Relaxed structures from a DFT study of gaseous FeO; name: iron monoxide

They can include metastable forms and fragments. An ion may have rearranged or come apart. Learned potentials proposed many of the starting structures.

The neutral form of FeO (1 Fe and 1 O atoms, quintet), relaxed in ωB97X-D3(BJ):
2
pbc="F F F"
Fe 0.602 -0.209 -0.481
O -0.602 0.209 0.481

The cation of FeO (1 Fe and 1 O atoms, charge +1, sextet), relaxed in ωB97X-D3(BJ):
2
pbc="F F F"
Fe 0.591 -0.22 -0.511
O -0.591 0.22 0.511

The anion of FeO (1 Fe and 1 O atoms, charge -1, quartet), relaxed in ωB97X-D3(BJ):
2
pbc="F F F"
Fe 0.598 -0.222 -0.517
O -0.598 0.222 0.517
